Relaxed structures: P4/mmm FePt(001) on F-43m SiGe(110)

6 cells of FePt(001) on 2 of SiGe(110), with [100] along [001]; the film is strained by +1.4% and −4.4% in the plane and +1.7% along its normal. The learned potential PET-MAD placed the film on the substrate, for up to three pairs of terminations. DFT then relaxed up to 6 Å on each side of the interface, with the rest of the substrate held and the rest of the film rigid, and the same atoms of each slab alone.

The interface (24 Fe, 24 Ge, 4 H, 24 Pt and 24 Si atoms), relaxed in r2SCAN+rVV10:
100
Lattice="0 5.5305 0 -7.8213 0 0 0 0 51.2" pbc="T T F"
H -5.859 3.64 6.724
H -1.949 3.64 6.724
H -7.807 0.519 6.754
H -3.897 0.519 6.754
Si -7.814 1.399 7.962
Si -3.903 1.399 7.962
Ge -5.858 2.748 7.977
Ge -1.948 2.748 7.977
Ge -7.814 0.002 9.897
Ge -3.903 0.002 9.897
Si -5.86 4.153 9.896
Si -1.95 4.153 9.896
Si -7.819 1.384 11.849
Si -3.908 1.384 11.849
Ge -5.862 2.767 11.851
Ge -1.952 2.767 11.851
Ge -3.911 0 13.805
Ge 0 0 13.805
Si -5.866 4.148 13.805
Si -1.955 4.148 13.805
Si -3.911 1.383 15.76
Si 0 1.383 15.76
Ge -5.866 2.765 15.76
Ge -1.955 2.765 15.76
Ge -3.911 0 17.716
Ge 0 0 17.716
Si -5.866 4.148 17.716
Si -1.955 4.148 17.716
Si -3.911 1.383 19.671
Si 0 1.383 19.671
Ge -5.866 2.765 19.671
Ge -1.955 2.765 19.671
Ge -3.911 0 21.626
Ge 0 0 21.626
Si -5.866 4.148 21.626
Si -1.955 4.148 21.626
Si -3.911 1.383 23.582
Si 0 1.383 23.582
Ge -5.866 2.765 23.582
Ge -1.955 2.765 23.582
Si -5.854 4.189 25.503
Ge -0.012 5.47 25.475
Ge -3.906 0.029 25.57
Si -1.967 4.124 25.567
Si -7.748 1.31 27.382
Si -3.962 1.463 27.508
Ge -1.901 2.705 27.515
Ge -5.945 2.856 27.451
Ge -7.11 0.553 29.596
Ge -4.098 0.539 29.691
Si -6.674 3.418 29.727
Si -1.625 3.426 29.783
Fe -5.513 1.996 31.289
Fe -2.907 2.022 31.313
Fe -0.293 2.027 31.282
Fe -5.506 4.746 31.275
Fe -2.906 4.725 31.294
Fe -0.301 4.733 31.29
Pt -4.214 0.61 33.131
Pt -1.599 0.609 33.101
Pt -4.211 3.374 33.144
Pt -6.823 0.61 33.161
Pt -6.808 3.376 33.184
Pt -1.597 3.371 33.156
Fe -5.505 1.991 35.034
Fe -2.904 1.986 35.021
Fe -0.31 1.982 35.032
Fe -5.504 4.761 35.034
Fe -2.904 4.764 35.02
Fe -0.31 4.764 35.034
Pt -6.818 0.61 36.914
Pt -4.21 0.61 36.914
Pt -1.603 0.61 36.914
Pt -6.818 3.375 36.914
Pt -4.21 3.375 36.914
Pt -1.603 3.375 36.914
Fe -5.514 1.992 38.799
Fe -2.907 1.992 38.799
Fe -0.3 1.992 38.799
Fe -5.514 4.758 38.799
Fe -2.907 4.758 38.799
Fe -0.3 4.758 38.799
Pt -6.818 0.61 40.684
Pt -4.21 0.61 40.684
Pt -1.603 0.61 40.684
Pt -6.818 3.375 40.684
Pt -4.21 3.375 40.684
Pt -1.603 3.375 40.684
Fe -5.514 1.992 42.57
Fe -2.907 1.992 42.57
Fe -0.3 1.992 42.57
Fe -5.514 4.758 42.57
Fe -2.907 4.758 42.57
Fe -0.3 4.758 42.57
Pt -6.818 0.61 44.455
Pt -4.21 0.61 44.455
Pt -1.603 0.61 44.455
Pt -6.818 3.375 44.455
Pt -4.21 3.375 44.455
Pt -1.603 3.375 44.455

The strained slab of P4/mmm FePt(001) alone (24 Fe and 24 Pt atoms), relaxed in r2SCAN+rVV10:
48
Lattice="0 5.5305 0 -7.8213 0 0 0 0 26.88" pbc="T T F"
Fe -5.516 1.989 6.883
Fe -2.909 1.989 6.883
Fe -0.302 1.989 6.883
Fe -5.516 4.754 6.883
Fe -2.909 4.754 6.883
Fe -0.302 4.754 6.883
Pt -6.82 0.606 8.727
Pt -4.213 0.606 8.727
Pt -1.606 0.606 8.727
Pt -6.82 3.371 8.727
Pt -4.213 3.371 8.727
Pt -1.606 3.371 8.727
Fe -5.516 1.989 10.62
Fe -2.909 1.989 10.62
Fe -0.302 1.989 10.62
Fe -5.516 4.754 10.62
Fe -2.909 4.754 10.62
Fe -0.302 4.754 10.62
Pt -6.82 0.606 12.497
Pt -4.213 0.606 12.497
Pt -1.606 0.606 12.497
Pt -6.82 3.371 12.497
Pt -4.213 3.371 12.497
Pt -1.606 3.371 12.497
Fe -5.516 1.989 14.383
Fe -2.909 1.989 14.383
Fe -0.302 1.989 14.383
Fe -5.516 4.754 14.383
Fe -2.909 4.754 14.383
Fe -0.302 4.754 14.383
Pt -6.82 0.606 16.268
Pt -4.213 0.606 16.268
Pt -1.606 0.606 16.268
Pt -6.82 3.371 16.268
Pt -4.213 3.371 16.268
Pt -1.606 3.371 16.268
Fe -5.516 1.989 18.153
Fe -2.909 1.989 18.153
Fe -0.302 1.989 18.153
Fe -5.516 4.754 18.153
Fe -2.909 4.754 18.153
Fe -0.302 4.754 18.153
Pt -6.82 0.606 20.038
Pt -4.213 0.606 20.038
Pt -1.606 0.606 20.038
Pt -6.82 3.371 20.038
Pt -4.213 3.371 20.038
Pt -1.606 3.371 20.038
